Relaxed structures from a DFT study of an adlayer of atomic C on Ni/Si-terminated NiSi(111)

They can include metastable forms and reference structures, such as a clean host or a free molecule. Learned potentials proposed many of the starting structures, and made any amorphous part.

A slab (C12Ni42Si48), relaxed in rev-vdW-DF2 with the first 51 atoms held:
102
Lattice="12.2077 0 0 -3.6401 9.4845 0 0 0 22.5" pbc="T T F"
Si 10.925 0.632 6
Si 5.643 3.794 6
Si 0.36 6.955 6
Ni 10.224 2.833 6.214
Ni 4.942 5.995 6.214
Ni -0.341 9.156 6.214
Si 5.426 0.475 6.349
Si 0.144 3.637 6.349
Si 7.069 6.798 6.349
Si 1.746 1.488 6.425
Si 8.671 4.65 6.425
Si 3.389 7.811 6.425
Ni 3.874 2.291 6.56
Ni -1.409 5.453 6.56
Ni 5.516 8.614 6.56
Si 8.455 1.331 6.774
Si 3.172 4.492 6.774
Si -2.11 7.654 6.774
Ni 6.365 2.25 7.511
Ni 1.083 5.412 7.511
Ni 8.008 8.573 7.511
Ni -0.119 1.743 7.78
Ni 6.806 4.905 7.78
Ni 1.523 8.066 7.78
Si 9.998 2.662 8.517
Si 4.716 5.824 8.517
Si -0.567 8.985 8.517
Ni 2.372 1.702 8.731
Ni 9.297 4.863 8.731
Ni 4.015 8.025 8.731
Si 6.102 0.357 8.942
Si 4.499 2.505 8.866
Si 0.82 3.518 8.942
Si -0.783 5.667 8.866
Si 7.745 6.68 8.942
Si 6.142 8.828 8.866
Ni 8.229 1.16 9.077
Ni 2.947 4.321 9.077
Ni -2.336 7.483 9.077
Si 0.603 0.2 9.291
Si 7.528 3.361 9.291
Si 2.246 6.522 9.291
Ni 10.721 1.119 10.028
Ni 5.438 4.28 10.028
Ni 0.156 7.441 10.028
Ni 4.236 0.612 10.297
Ni -1.046 3.773 10.297
Ni 5.879 6.934 10.297
Si 2.147 1.531 11.033
Si 9.072 4.692 11.033
Si 3.789 7.854 11.033
Ni 1.42 3.743 11.236
Ni 6.65 0.565 11.303
Ni 8.299 6.899 11.272
Si 8.828 1.421 11.382
Si 5.129 2.401 11.387
Si 3.617 4.549 11.375
Si -1.756 7.727 11.394
Si 6.75 8.741 11.428
Si -0.21 5.566 11.481
Ni 2.05 6.325 11.494
Ni 0.328 0.054 11.601
Ni 7.278 3.178 11.553
Si 1.276 8.52 11.843
Si -0.389 2.271 11.886
Si 6.561 5.402 11.857
Ni 9.648 3.176 12.599
Ni 4.434 6.298 12.584
Ni -0.901 9.43 12.615
Ni 3.301 2.704 12.684
Ni 4.902 9.085 12.718
C 1.1 5.159 12.815
Ni -2.011 5.886 12.763
Ni 5.618 2.262 13.585
Si 8.073 6.779 13.623
Si 6.443 0.23 13.696
Si 1.258 3.453 13.665
Ni 7.201 8.812 13.669
Si 7.377 3.579 13.787
Si 0.386 0.642 13.871
Si 1.85 6.472 13.957
Ni -0.706 2.694 14.132
Ni 6.328 5.521 14.139
Ni 0.963 8.466 14.094
C 4.83 0.789 14.434
Ni -0.107 5.117 14.393
C 6.432 7.318 14.41
C 5.718 3.863 14.577
Si 4.005 4.396 14.552
C 3.543 6.183 14.577
C -1.729 9.458 14.637
C 10.965 0.947 14.674
Si 3.146 1.318 14.709
Si 9.204 1.267 14.677
C 2.729 3.102 14.685
C 8.895 3.09 14.65
C 9.488 6.326 14.677
Si -1.402 7.625 14.678
Si 4.675 7.639 14.679
C 4.272 9.427 14.739
Si 10.05 4.534 14.914
C 0.264 6.914 14.876

A slab (C14Ni42Si48), relaxed in rev-vdW-DF2 with the first 51 atoms held:
104
Lattice="12.2077 0 0 -3.6401 9.4845 0 0 0 22.5" pbc="T T F"
Si 10.925 0.632 6
Si 5.643 3.794 6
Si 0.36 6.955 6
Ni 10.224 2.833 6.214
Ni 4.942 5.995 6.214
Ni -0.341 9.156 6.214
Si 5.426 0.475 6.349
Si 0.144 3.637 6.349
Si 7.069 6.798 6.349
Si 1.746 1.488 6.425
Si 8.671 4.65 6.425
Si 3.389 7.811 6.425
Ni 3.874 2.291 6.56
Ni -1.409 5.453 6.56
Ni 5.516 8.614 6.56
Si 8.455 1.331 6.774
Si 3.172 4.492 6.774
Si -2.11 7.654 6.774
Ni 6.365 2.25 7.511
Ni 1.083 5.412 7.511
Ni 8.008 8.573 7.511
Ni -0.119 1.743 7.78
Ni 6.806 4.905 7.78
Ni 1.523 8.066 7.78
Si 9.998 2.662 8.517
Si 4.716 5.824 8.517
Si -0.567 8.985 8.517
Ni 2.372 1.702 8.731
Ni 9.297 4.863 8.731
Ni 4.015 8.025 8.731
Si 6.102 0.357 8.942
Si 4.499 2.505 8.866
Si 0.82 3.518 8.942
Si -0.783 5.667 8.866
Si 7.745 6.68 8.942
Si 6.142 8.828 8.866
Ni 8.229 1.16 9.077
Ni 2.947 4.321 9.077
Ni -2.336 7.483 9.077
Si 0.603 0.2 9.291
Si 7.528 3.361 9.291
Si 2.246 6.522 9.291
Ni 10.721 1.119 10.028
Ni 5.438 4.28 10.028
Ni 0.156 7.441 10.028
Ni 4.236 0.612 10.297
Ni -1.046 3.773 10.297
Ni 5.879 6.934 10.297
Si 2.147 1.531 11.033
Si 9.072 4.692 11.033
Si 3.789 7.854 11.033
Ni 8.299 6.897 11.132
Ni 1.431 3.704 11.229
Ni 6.689 0.539 11.3
Si 8.877 1.379 11.414
Si 5.16 2.394 11.354
Si 3.594 4.514 11.396
Si -1.757 7.764 11.387
Si 6.793 8.701 11.443
Ni 7.315 3.101 11.516
Ni 2.028 6.256 11.503
Ni -3.276 9.45 11.512
Si 6.669 5.397 11.782
Si -0.296 5.461 11.811
Si 1.316 8.473 11.781
Si -0.334 2.197 11.866
Ni 2.889 0.033 12.52
Ni 4.489 6.289 12.532
Ni 9.707 3.154 12.623
Ni 3.385 2.67 12.695
Ni 4.976 9.008 12.732
C -1.459 6.58 12.783
C 1.155 4.996 12.85
Ni 9.028 5.748 13.236
Ni 5.756 2.308 13.528
Si 6.478 0.204 13.651
Si 7.556 3.698 13.748
Ni 7.192 8.188 13.731
Si 0.359 0.189 13.757
Ni 6.518 5.729 13.971
Si 1.847 6.328 14.032
Ni 1.033 8.46 14.047
Ni -0.624 2.24 14.135
C 4.779 0.84 14.211
Si 1.119 3.683 14.178
C 5.823 4.001 14.376
Si 4.051 4.299 14.439
C 3.609 6.097 14.444
C 10.881 0.509 14.46
Si -1.23 7.313 14.523
C -1.664 9.2 14.488
Si 9.181 1.09 14.627
Si 3.066 1.2 14.666
C 8.925 2.921 14.705
C 2.739 3.005 14.662
C 4.257 9.262 14.71
Si 4.772 7.491 14.782
Si 10.122 4.262 15.05
Si 8.098 6.728 15.211
C 0.52 7.072 15.158
C -0.37 3.734 15.308
C 9.743 6.062 15.321
C 6.412 7.124 15.404
Ni 0.455 5.339 15.692

A slab (C14Ni42Si48), relaxed in rev-vdW-DF2 with the first 51 atoms held:
104
Lattice="12.2077 0 0 -3.6401 9.4845 0 0 0 22.5" pbc="T T F"
Si 10.925 0.632 6
Si 5.643 3.794 6
Si 0.36 6.955 6
Ni 10.224 2.833 6.214
Ni 4.942 5.995 6.214
Ni -0.341 9.156 6.214
Si 5.426 0.475 6.349
Si 0.144 3.637 6.349
Si 7.069 6.798 6.349
Si 1.746 1.488 6.425
Si 8.671 4.65 6.425
Si 3.389 7.811 6.425
Ni 3.874 2.291 6.56
Ni -1.409 5.453 6.56
Ni 5.516 8.614 6.56
Si 8.455 1.331 6.774
Si 3.172 4.492 6.774
Si -2.11 7.654 6.774
Ni 6.365 2.25 7.511
Ni 1.083 5.412 7.511
Ni 8.008 8.573 7.511
Ni -0.119 1.743 7.78
Ni 6.806 4.905 7.78
Ni 1.523 8.066 7.78
Si 9.998 2.662 8.517
Si 4.716 5.824 8.517
Si -0.567 8.985 8.517
Ni 2.372 1.702 8.731
Ni 9.297 4.863 8.731
Ni 4.015 8.025 8.731
Si 6.102 0.357 8.942
Si 4.499 2.505 8.866
Si 0.82 3.518 8.942
Si -0.783 5.667 8.866
Si 7.745 6.68 8.942
Si 6.142 8.828 8.866
Ni 8.229 1.16 9.077
Ni 2.947 4.321 9.077
Ni -2.336 7.483 9.077
Si 0.603 0.2 9.291
Si 7.528 3.361 9.291
Si 2.246 6.522 9.291
Ni 10.721 1.119 10.028
Ni 5.438 4.28 10.028
Ni 0.156 7.441 10.028
Ni 4.236 0.612 10.297
Ni -1.046 3.773 10.297
Ni 5.879 6.934 10.297
Si 2.147 1.531 11.033
Si 9.072 4.692 11.033
Si 3.789 7.854 11.033
Ni 8.34 6.926 11.129
Ni 1.389 3.688 11.27
Ni 6.584 0.533 11.378
Si 8.797 1.369 11.399
Si 5.102 2.402 11.365
Si 3.63 4.498 11.426
Ni 2.08 6.203 11.429
Si -1.715 7.865 11.418
Ni 7.247 3.126 11.537
Si -0.143 5.499 11.488
Si 6.763 8.714 11.524
Ni 0.362 0.016 11.563
Si 6.67 5.453 11.844
Si 1.248 8.444 11.783
Si -0.399 2.219 11.89
Ni 4.507 6.335 12.541
Ni 9.596 3.11 12.612
C -1.255 6.511 12.58
Ni 2.875 0.116 12.676
Ni 3.289 2.704 12.748
Ni 4.829 9.048 12.779
C 1.222 5.061 12.86
Ni 9.298 5.988 13.261
Ni 5.6 2.156 13.513
C 7.422 5.43 13.56
Si 2.169 6.49 13.73
Si 6.228 0.047 13.751
Si 0.16 0.304 13.807
Ni 6.913 8.416 13.842
Si 7.323 3.603 13.879
Ni 0.831 8.177 14.006
C 4.448 0.672 14.124
Ni -0.803 2.412 14.116
Si 1.032 3.676 14.075
Ni -0.176 5.94 14.059
C 10.747 0.691 14.569
Si 3.943 4.174 14.569
C 3.756 6.068 14.558
Si 9.035 1.207 14.7
C 8.845 3.032 14.723
C 5.638 3.64 14.691
Ni 5.844 5.57 14.659
C -1.932 9.345 14.665
Si 2.892 1.244 14.809
C 2.556 3.031 14.779
C 4.087 9.382 14.777
Si 4.695 7.661 14.923
C -0.467 4.152 14.954
Si 9.992 4.454 15.048
Si 7.843 6.682 15.014
Si -1.393 7.596 14.981
C 9.543 6.251 15.401
C 6.308 7.315 15.569

A slab (C14Ni42Si48), relaxed in rev-vdW-DF2 with the first 51 atoms held:
104
Lattice="12.2077 0 0 -3.6401 9.4845 0 0 0 22.5" pbc="T T F"
Si 10.925 0.632 6
Si 5.643 3.794 6
Si 0.36 6.955 6
Ni 10.224 2.833 6.214
Ni 4.942 5.995 6.214
Ni -0.341 9.156 6.214
Si 5.426 0.475 6.349
Si 0.144 3.637 6.349
Si 7.069 6.798 6.349
Si 1.746 1.488 6.425
Si 8.671 4.65 6.425
Si 3.389 7.811 6.425
Ni 3.874 2.291 6.56
Ni -1.409 5.453 6.56
Ni 5.516 8.614 6.56
Si 8.455 1.331 6.774
Si 3.172 4.492 6.774
Si -2.11 7.654 6.774
Ni 6.365 2.25 7.511
Ni 1.083 5.412 7.511
Ni 8.008 8.573 7.511
Ni -0.119 1.743 7.78
Ni 6.806 4.905 7.78
Ni 1.523 8.066 7.78
Si 9.998 2.662 8.517
Si 4.716 5.824 8.517
Si -0.567 8.985 8.517
Ni 2.372 1.702 8.731
Ni 9.297 4.863 8.731
Ni 4.015 8.025 8.731
Si 6.102 0.357 8.942
Si 4.499 2.505 8.866
Si 0.82 3.518 8.942
Si -0.783 5.667 8.866
Si 7.745 6.68 8.942
Si 6.142 8.828 8.866
Ni 8.229 1.16 9.077
Ni 2.947 4.321 9.077
Ni -2.336 7.483 9.077
Si 0.603 0.2 9.291
Si 7.528 3.361 9.291
Si 2.246 6.522 9.291
Ni 10.721 1.119 10.028
Ni 5.438 4.28 10.028
Ni 0.156 7.441 10.028
Ni 4.236 0.612 10.297
Ni -1.046 3.773 10.297
Ni 5.879 6.934 10.297
Si 2.147 1.531 11.033
Si 9.072 4.692 11.033
Si 3.789 7.854 11.033
Ni 8.346 6.923 11.121
Ni 1.393 3.679 11.261
Ni 6.605 0.538 11.364
Si 8.813 1.365 11.403
Si 5.11 2.404 11.355
Si 3.628 4.495 11.427
Ni 2.069 6.202 11.428
Si -1.705 7.823 11.441
Ni 7.259 3.118 11.532
Si 6.776 8.706 11.524
Ni -3.263 9.479 11.542
Si -0.183 5.509 11.576
Si 6.674 5.444 11.831
Si 1.282 8.446 11.75
Si -0.388 2.201 11.878
Ni 4.507 6.334 12.542
Ni 2.896 0.105 12.65
Ni 9.619 3.112 12.61
Ni 3.304 2.69 12.745
C -1.237 6.568 12.74
C 1.249 5.028 12.844
Ni 4.848 9.037 12.776
Ni 9.226 6.026 13.259
Ni 5.606 2.144 13.497
C 7.389 5.401 13.557
Si 6.256 0.049 13.729
Si 2.214 6.464 13.726
Si 0.164 0.268 13.779
Ni 6.922 8.371 13.844
Si 7.315 3.576 13.883
Ni 0.875 8.171 13.955
C 4.462 0.655 14.09
Ni -0.778 2.371 14.106
Si 1.047 3.641 14.066
Ni -0.014 5.904 14.155
C 10.764 0.651 14.57
Si 3.947 4.13 14.592
C 3.777 6.029 14.578
C -1.901 9.282 14.581
Si 9.051 1.173 14.682
C 8.843 2.995 14.7
C 5.642 3.607 14.715
Ni 5.832 5.546 14.678
Si -1.458 7.474 14.75
Si 2.902 1.19 14.802
C 2.559 2.981 14.78
C 4.096 9.358 14.775
C -0.463 4.113 14.941
Si 4.696 7.638 14.936
Si 9.993 4.405 15.011
Si 7.816 6.63 15.058
C 9.52 6.177 15.366
C 6.3 7.298 15.603

A slab (C15Ni42Si48), relaxed in rev-vdW-DF2 with the first 51 atoms held:
105
Lattice="12.2077 0 0 -3.6401 9.4845 0 0 0 22.5" pbc="T T F"
Si 10.925 0.632 6
Si 5.643 3.794 6
Si 0.36 6.955 6
Ni 10.224 2.833 6.214
Ni 4.942 5.995 6.214
Ni -0.341 9.156 6.214
Si 5.426 0.475 6.349
Si 0.144 3.637 6.349
Si 7.069 6.798 6.349
Si 1.746 1.488 6.425
Si 8.671 4.65 6.425
Si 3.389 7.811 6.425
Ni 3.874 2.291 6.56
Ni -1.409 5.453 6.56
Ni 5.516 8.614 6.56
Si 8.455 1.331 6.774
Si 3.172 4.492 6.774
Si -2.11 7.654 6.774
Ni 6.365 2.25 7.511
Ni 1.083 5.412 7.511
Ni 8.008 8.573 7.511
Ni -0.119 1.743 7.78
Ni 6.806 4.905 7.78
Ni 1.523 8.066 7.78
Si 9.998 2.662 8.517
Si 4.716 5.824 8.517
Si -0.567 8.985 8.517
Ni 2.372 1.702 8.731
Ni 9.297 4.863 8.731
Ni 4.015 8.025 8.731
Si 6.102 0.357 8.942
Si 4.499 2.505 8.866
Si 0.82 3.518 8.942
Si -0.783 5.667 8.866
Si 7.745 6.68 8.942
Si 6.142 8.828 8.866
Ni 8.229 1.16 9.077
Ni 2.947 4.321 9.077
Ni -2.336 7.483 9.077
Si 0.603 0.2 9.291
Si 7.528 3.361 9.291
Si 2.246 6.522 9.291
Ni 10.721 1.119 10.028
Ni 5.438 4.28 10.028
Ni 0.156 7.441 10.028
Ni 4.236 0.612 10.297
Ni -1.046 3.773 10.297
Ni 5.879 6.934 10.297
Si 2.147 1.531 11.033
Si 9.072 4.692 11.033
Si 3.789 7.854 11.033
Ni 8.276 6.923 11.119
Ni 1.417 3.691 11.241
Ni 6.694 0.527 11.312
Si 8.904 1.347 11.441
Si 5.141 2.381 11.387
Si 3.594 4.491 11.403
Si -1.806 7.765 11.361
Si 6.783 8.713 11.436
Ni 7.305 3.015 11.518
Ni 2.053 6.25 11.501
Ni -3.29 9.471 11.518
Si 6.583 5.399 11.736
Si -0.247 5.513 11.793
Si 1.333 8.475 11.796
Si -0.389 2.207 11.886
Ni 4.524 6.263 12.52
Ni -0.776 9.467 12.537
Ni 3.336 2.66 12.704
Ni 9.672 3.178 12.662
C 7.921 4.436 12.772
C 1.173 4.981 12.849
C -1.308 6.705 12.778
Ni 4.983 8.975 12.754
Ni 9.196 5.834 13.181
Ni 5.614 2.254 13.609
Si 6.51 0.226 13.701
Ni 7.228 8.125 13.684
Si 0.387 0.133 13.771
Ni 6.653 5.63 13.973
Si 7.428 3.312 14.145
Si 1.128 3.643 14.149
Si 1.87 6.274 14.053
Ni 1.081 8.403 14.074
Ni -0.609 2.181 14.153
C 4.796 0.737 14.327
C 3.635 6.042 14.424
C 10.93 0.431 14.495
Si 4.066 4.249 14.518
C -1.659 9.17 14.543
C 5.815 3.974 14.593
Si -1.175 7.302 14.562
Si 3.074 1.159 14.68
C 2.736 2.967 14.679
Si 4.8 7.43 14.749
C 4.29 9.206 14.742
Si 9.251 0.992 14.771
C 8.965 2.792 14.931
Si 10.134 4.223 15.02
Si 8.177 6.792 15.217
C 0.569 7.027 15.199
C -0.355 3.693 15.282
C 9.792 6.037 15.317
C 6.444 7.001 15.329
Ni 0.474 5.286 15.697

A slab (C15Ni42Si48), relaxed in rev-vdW-DF2 with the first 51 atoms held:
105
Lattice="12.2077 0 0 -3.6401 9.4845 0 0 0 22.5" pbc="T T F"
Si 10.925 0.632 6
Si 5.643 3.794 6
Si 0.36 6.955 6
Ni 10.224 2.833 6.214
Ni 4.942 5.995 6.214
Ni -0.341 9.156 6.214
Si 5.426 0.475 6.349
Si 0.144 3.637 6.349
Si 7.069 6.798 6.349
Si 1.746 1.488 6.425
Si 8.671 4.65 6.425
Si 3.389 7.811 6.425
Ni 3.874 2.291 6.56
Ni -1.409 5.453 6.56
Ni 5.516 8.614 6.56
Si 8.455 1.331 6.774
Si 3.172 4.492 6.774
Si -2.11 7.654 6.774
Ni 6.365 2.25 7.511
Ni 1.083 5.412 7.511
Ni 8.008 8.573 7.511
Ni -0.119 1.743 7.78
Ni 6.806 4.905 7.78
Ni 1.523 8.066 7.78
Si 9.998 2.662 8.517
Si 4.716 5.824 8.517
Si -0.567 8.985 8.517
Ni 2.372 1.702 8.731
Ni 9.297 4.863 8.731
Ni 4.015 8.025 8.731
Si 6.102 0.357 8.942
Si 4.499 2.505 8.866
Si 0.82 3.518 8.942
Si -0.783 5.667 8.866
Si 7.745 6.68 8.942
Si 6.142 8.828 8.866
Ni 8.229 1.16 9.077
Ni 2.947 4.321 9.077
Ni -2.336 7.483 9.077
Si 0.603 0.2 9.291
Si 7.528 3.361 9.291
Si 2.246 6.522 9.291
Ni 10.721 1.119 10.028
Ni 5.438 4.28 10.028
Ni 0.156 7.441 10.028
Ni 4.236 0.612 10.297
Ni -1.046 3.773 10.297
Ni 5.879 6.934 10.297
Si 2.147 1.531 11.033
Si 9.072 4.692 11.033
Si 3.789 7.854 11.033
Ni 8.267 6.918 11.118
Ni 6.71 0.533 11.309
Ni 1.387 3.687 11.296
Si -1.823 7.765 11.329
Si 8.908 1.346 11.444
Si 5.152 2.38 11.39
Si 3.598 4.485 11.409
Si 6.783 8.71 11.423
Ni 7.315 3.019 11.519
Ni 2.042 6.242 11.513
Ni -3.297 9.463 11.509
Si 6.587 5.394 11.742
Si -0.212 5.528 11.796
Si 1.347 8.488 11.802
Si -0.394 2.197 11.859
Ni 4.54 6.265 12.515
Ni -0.79 9.438 12.517
Ni 3.343 2.648 12.706
Ni 9.687 3.175 12.663
C -1.294 6.732 12.74
C 7.933 4.434 12.781
Ni 5.009 8.968 12.757
C 1.1 5.05 13.064
Ni 9.221 5.84 13.155
Ni 5.643 2.284 13.605
Ni 7.284 8.065 13.648
Si 6.567 0.265 13.713
Si 0.437 0.07 13.764
Si 2.031 6.448 13.949
Si 1.204 3.418 13.984
Ni 6.683 5.625 13.984
Ni -0.575 2.075 14.102
Ni 1.133 8.479 14.072
Si 7.456 3.317 14.168
C 4.901 0.782 14.409
C 10.947 0.356 14.453
C 3.716 6.051 14.451
Si -1.123 7.298 14.529
C -1.602 9.158 14.546
C 5.85 3.981 14.634
Si 4.097 4.246 14.552
Si 3.153 1.135 14.669
C 2.794 2.934 14.703
Si 9.296 0.975 14.763
Si 4.876 7.439 14.761
C 4.333 9.202 14.751
C 9.002 2.775 14.916
Si 10.197 4.18 14.982
C -0.299 3.594 15.145
Ni 0.447 5.261 15.1
C 0.636 7.055 15.098
Si 8.243 6.745 15.209
C 9.867 5.997 15.28
C 6.518 7.004 15.335

A slab (C15Ni42Si48), relaxed in rev-vdW-DF2 with the first 51 atoms held:
105
Lattice="12.2077 0 0 -3.6401 9.4845 0 0 0 22.5" pbc="T T F"
Si 10.925 0.632 6
Si 5.643 3.794 6
Si 0.36 6.955 6
Ni 10.224 2.833 6.214
Ni 4.942 5.995 6.214
Ni -0.341 9.156 6.214
Si 5.426 0.475 6.349
Si 0.144 3.637 6.349
Si 7.069 6.798 6.349
Si 1.746 1.488 6.425
Si 8.671 4.65 6.425
Si 3.389 7.811 6.425
Ni 3.874 2.291 6.56
Ni -1.409 5.453 6.56
Ni 5.516 8.614 6.56
Si 8.455 1.331 6.774
Si 3.172 4.492 6.774
Si -2.11 7.654 6.774
Ni 6.365 2.25 7.511
Ni 1.083 5.412 7.511
Ni 8.008 8.573 7.511
Ni -0.119 1.743 7.78
Ni 6.806 4.905 7.78
Ni 1.523 8.066 7.78
Si 9.998 2.662 8.517
Si 4.716 5.824 8.517
Si -0.567 8.985 8.517
Ni 2.372 1.702 8.731
Ni 9.297 4.863 8.731
Ni 4.015 8.025 8.731
Si 6.102 0.357 8.942
Si 4.499 2.505 8.866
Si 0.82 3.518 8.942
Si -0.783 5.667 8.866
Si 7.745 6.68 8.942
Si 6.142 8.828 8.866
Ni 8.229 1.16 9.077
Ni 2.947 4.321 9.077
Ni -2.336 7.483 9.077
Si 0.603 0.2 9.291
Si 7.528 3.361 9.291
Si 2.246 6.522 9.291
Ni 10.721 1.119 10.028
Ni 5.438 4.28 10.028
Ni 0.156 7.441 10.028
Ni 4.236 0.612 10.297
Ni -1.046 3.773 10.297
Ni 5.879 6.934 10.297
Si 2.147 1.531 11.033
Si 9.072 4.692 11.033
Si 3.789 7.854 11.033
Ni 8.305 6.895 11.104
Ni 1.434 3.696 11.229
Ni 6.684 0.554 11.302
Si 5.146 2.402 11.334
Si 8.866 1.366 11.409
Si 3.594 4.503 11.408
Si -1.763 7.82 11.358
Ni 0.368 0.011 11.508
Ni 7.289 3.121 11.53
Ni 2.013 6.244 11.475
Si 6.84 8.653 11.619
Si 1.345 8.459 11.746
Si -0.272 5.497 11.767
Si -0.35 2.212 11.883
Si 6.617 5.457 11.905
Ni 4.459 6.298 12.477
Ni 2.943 0.074 12.563
Ni 9.689 3.114 12.612
Ni 3.349 2.655 12.695
C -1.338 6.678 12.741
C 1.153 4.997 12.827
Ni 4.927 9.004 12.764
Ni 9.224 5.798 13.137
Ni 5.646 2.275 13.533
Si 0.244 0.186 13.748
Si 6.428 0.235 13.662
C 7.292 5.337 13.654
Si 7.39 3.522 13.927
C 4.535 0.789 13.971
Si 1.87 6.285 14.026
Ni 1.052 8.405 14.006
Ni 6.917 8.423 14.133
Ni -0.669 2.342 14.154
Si 1.076 3.717 14.165
C 3.654 6.013 14.374
Si 4.043 4.18 14.496
Si -1.21 7.358 14.506
C -1.766 9.202 14.46
C 10.922 0.684 14.668
Si 9.165 1.112 14.708
Si 2.941 1.182 14.734
C 8.921 2.932 14.688
C 2.653 2.987 14.665
Si 4.709 7.482 14.743
C 4.207 9.287 14.748
C 5.714 3.562 14.925
Si 7.998 6.655 14.884
Si 10.082 4.32 15.016
C 9.702 6.138 15.18
C 0.556 7.088 15.178
C -0.405 3.821 15.316
Ni 6.343 5.219 15.368
C 6.324 7.085 15.481
Ni 0.472 5.374 15.727

A slab (Ni42Si48), relaxed in rev-vdW-DF2 with the first 51 atoms held:
90
Lattice="12.2077 0 0 -3.6401 9.4845 0 0 0 22.5" pbc="T T F"
Si 10.925 0.632 6
Si 5.643 3.794 6
Si 0.36 6.955 6
Ni 10.224 2.833 6.214
Ni 4.942 5.995 6.214
Ni -0.341 9.156 6.214
Si 5.426 0.475 6.349
Si 0.144 3.637 6.349
Si 7.069 6.798 6.349
Si 1.746 1.488 6.425
Si 8.671 4.65 6.425
Si 3.389 7.811 6.425
Ni 3.874 2.291 6.56
Ni -1.409 5.453 6.56
Ni 5.516 8.614 6.56
Si 8.455 1.331 6.774
Si 3.172 4.492 6.774
Si -2.11 7.654 6.774
Ni 6.365 2.25 7.511
Ni 1.083 5.412 7.511
Ni 8.008 8.573 7.511
Ni -0.119 1.743 7.78
Ni 6.806 4.905 7.78
Ni 1.523 8.066 7.78
Si 9.998 2.662 8.517
Si 4.716 5.824 8.517
Si -0.567 8.985 8.517
Ni 2.372 1.702 8.731
Ni 9.297 4.863 8.731
Ni 4.015 8.025 8.731
Si 6.102 0.357 8.942
Si 4.499 2.505 8.866
Si 0.82 3.518 8.942
Si -0.783 5.667 8.866
Si 7.745 6.68 8.942
Si 6.142 8.828 8.866
Ni 8.229 1.16 9.077
Ni 2.947 4.321 9.077
Ni -2.336 7.483 9.077
Si 0.603 0.2 9.291
Si 7.528 3.361 9.291
Si 2.246 6.522 9.291
Ni 10.721 1.119 10.028
Ni 5.438 4.28 10.028
Ni 0.156 7.441 10.028
Ni 4.236 0.612 10.297
Ni -1.046 3.773 10.297
Ni 5.879 6.934 10.297
Si 2.147 1.531 11.033
Si 9.072 4.692 11.033
Si 3.789 7.854 11.033
Ni 6.722 0.554 11.226
Ni 1.44 3.716 11.226
Ni 8.366 6.878 11.226
Si 8.86 1.344 11.414
Si 3.577 4.505 11.414
Si -1.705 7.667 11.413
Si 5.168 2.365 11.491
Si -0.113 5.527 11.489
Si 6.812 8.689 11.489
Ni 0.381 0.004 11.571
Ni 7.304 3.165 11.571
Ni 2.023 6.327 11.57
Si -0.32 2.224 11.795
Si 6.606 5.386 11.794
Si 1.323 8.547 11.796
Ni 9.76 3.141 12.546
Ni 4.48 6.302 12.542
Ni -0.804 9.464 12.544
Ni 3.28 2.622 12.858
Ni -2.001 5.782 12.857
Ni 4.924 8.944 12.858
Si 6.55 0.298 13.634
Si 1.264 3.457 13.632
Si 8.192 6.618 13.633
Ni 5.711 2.534 13.72
Ni 0.431 5.695 13.718
Ni 7.358 8.855 13.717
Si 0.925 0.049 13.935
Si 7.848 3.208 13.934
Si 2.567 6.371 13.934
Si 9.489 1.248 14.032
Ni -0.508 1.873 13.988
Si 4.209 4.414 14.032
Ni 6.42 5.034 13.987
Si -1.072 7.572 14.029
Ni 1.138 8.196 13.99
Si 4.192 0.914 14.233
Si -1.089 4.076 14.233
Si 5.836 7.237 14.23
